Relaxed structures: Si0.21875Ge0.78125/Ge on Ge0.90625Sn0.09375(001)

Each layer is strained to the substrate's lattice, and an alloy is one quasirandom cell.

Bulk Si0.21875Ge0.78125, strained in its (001) plane (25 Ge and 7 Si atoms), relaxed in r2SCAN+rVV10:
32
Lattice="8.1077 0 0 0 8.1077 0 0 0 10.9931" pbc="T T T"
Ge 0.003 0.022 0.715
Si 4.051 0 0.743
Ge 0.009 4.03 0.664
Ge 4.046 4.053 0.694
Si 6.062 0.007 2.042
Ge 6.089 4.046 2.061
Ge 2.019 4.073 2.083
Si 2.045 8.089 2.062
Ge 2.004 1.995 3.429
Ge 6.104 1.99 3.436
Si 2.026 6.112 3.401
Ge 6.081 6.117 3.407
Si 0.006 2.011 4.796
Ge 4.049 2.016 4.804
Ge 0.032 6.098 4.774
Ge 4.021 6.095 4.781
Ge 0.005 4.03 6.142
Ge 0.032 0.025 6.176
Ge 4.021 0.002 6.208
Ge 4.049 4.054 6.171
Si 2.018 0.01 7.559
Ge 6.089 0.004 7.551
Ge 2.023 4.045 7.564
Ge 6.085 4.049 7.556
Ge 2.003 1.991 8.947
Ge 2.026 6.117 8.915
Ge 6.081 6.089 8.937
Ge 6.104 2.018 8.967
Si 0.008 2.013 10.319
Ge 4.047 1.987 10.343
Ge 0.004 6.092 10.31
Ge 4.05 6.12 10.334

A superlattice of the two layers (84 Ge and 12 Si atoms), relaxed in r2SCAN:
96
Lattice="8.1077 0 0 0 8.1077 0 0 0 33.2698" pbc="T T T"
Si 4.05 0.001 0.727
Ge 0.003 4.06 0.67
Ge 4.052 4.052 0.681
Ge 0.004 8.101 0.716
Si 6.058 0.004 2.033
Ge 2.024 4.078 2.074
Ge 6.085 4.051 2.063
Si 2.05 8.084 2.055
Ge 2.003 1.995 3.419
Ge 6.106 1.988 3.429
Si 2.033 6.112 3.399
Ge 6.075 6.121 3.408
Si 0.007 2.01 4.791
Ge 4.049 2.015 4.799
Ge 0.033 6.1 4.767
Ge 4.021 6.096 4.786
Ge 0.006 4.031 6.137
Ge 0.034 0.025 6.173
Ge 4.02 0.005 6.209
Ge 4.049 4.053 6.171
Si 2.017 0.011 7.559
Ge 6.09 0.006 7.552
Ge 2.022 4.045 7.563
Ge 6.086 4.048 7.557
Ge 2.002 1.99 8.948
Ge 2.026 6.118 8.916
Ge 6.082 6.089 8.939
Ge 6.105 2.018 8.972
Si 0.009 2.012 10.322
Ge 4.045 1.986 10.347
Ge 0.005 6.094 10.314
Ge 4.049 6.122 10.338
Ge 0.003 0.024 11.714
Si 4.05 0.001 11.743
Ge 0.011 4.029 11.659
Ge 4.042 4.053 11.691
Si 6.062 0.008 13.04
Ge 6.089 4.045 13.052
Ge 2.018 4.072 13.087
Si 2.045 8.09 13.063
Ge 2.004 1.991 14.438
Ge 6.103 1.994 14.433
Si 2.025 6.114 14.403
Ge 6.082 6.113 14.399
Si 0 2.011 15.8
Ge 4.054 2.018 15.813
Ge 0.028 6.098 15.774
Ge 4.025 6.091 15.774
Ge 0.005 4.03 17.144
Ge 0.004 0.024 17.178
Ge 4.049 4.062 17.179
Ge 4.05 8.101 17.201
Ge 2.022 0.004 18.592
Ge 2.019 4.05 18.573
Ge 6.088 4.057 18.562
Ge 6.086 8.104 18.581
Ge 2.026 2.031 19.985
Ge 6.081 2.031 19.971
Ge 2.019 6.077 19.977
Ge 6.088 6.077 19.975
Ge 4.057 2.03 21.377
Ge 8.105 2.029 21.379
Ge 0 6.078 21.383
Ge 4.054 6.078 21.37
Ge 8.107 0 22.778
Ge 4.055 4.055 22.778
Ge 8.107 4.053 22.781
Ge 4.055 8.106 22.775
Ge 2.027 0 24.178
Ge 2.027 4.054 24.177
Ge 6.08 4.054 24.179
Ge 6.081 8.107 24.18
Ge 2.027 2.028 25.578
Ge 6.081 2.028 25.579
Ge 2.026 6.079 25.58
Ge 6.081 6.079 25.58
Ge 0 2.03 26.981
Ge 4.054 2.029 26.977
Ge 0 6.077 26.983
Ge 4.054 6.078 26.978
Ge 0 0 28.375
Ge 4.054 0.001 28.371
Ge 0 4.053 28.395
Ge 4.054 4.053 28.381
Ge 2.029 -0.001 29.768
Ge 6.079 0.002 29.77
Ge 2.035 4.054 29.791
Ge 6.073 4.052 29.794
Ge 2.033 2.015 31.177
Ge 6.075 2.015 31.188
Ge 2.035 6.092 31.18
Ge 6.073 6.093 31.178
Ge 0.005 2.015 32.571
Ge 4.048 1.988 32.598
Ge 4.055 6.119 32.598
Ge 8.106 6.092 32.559
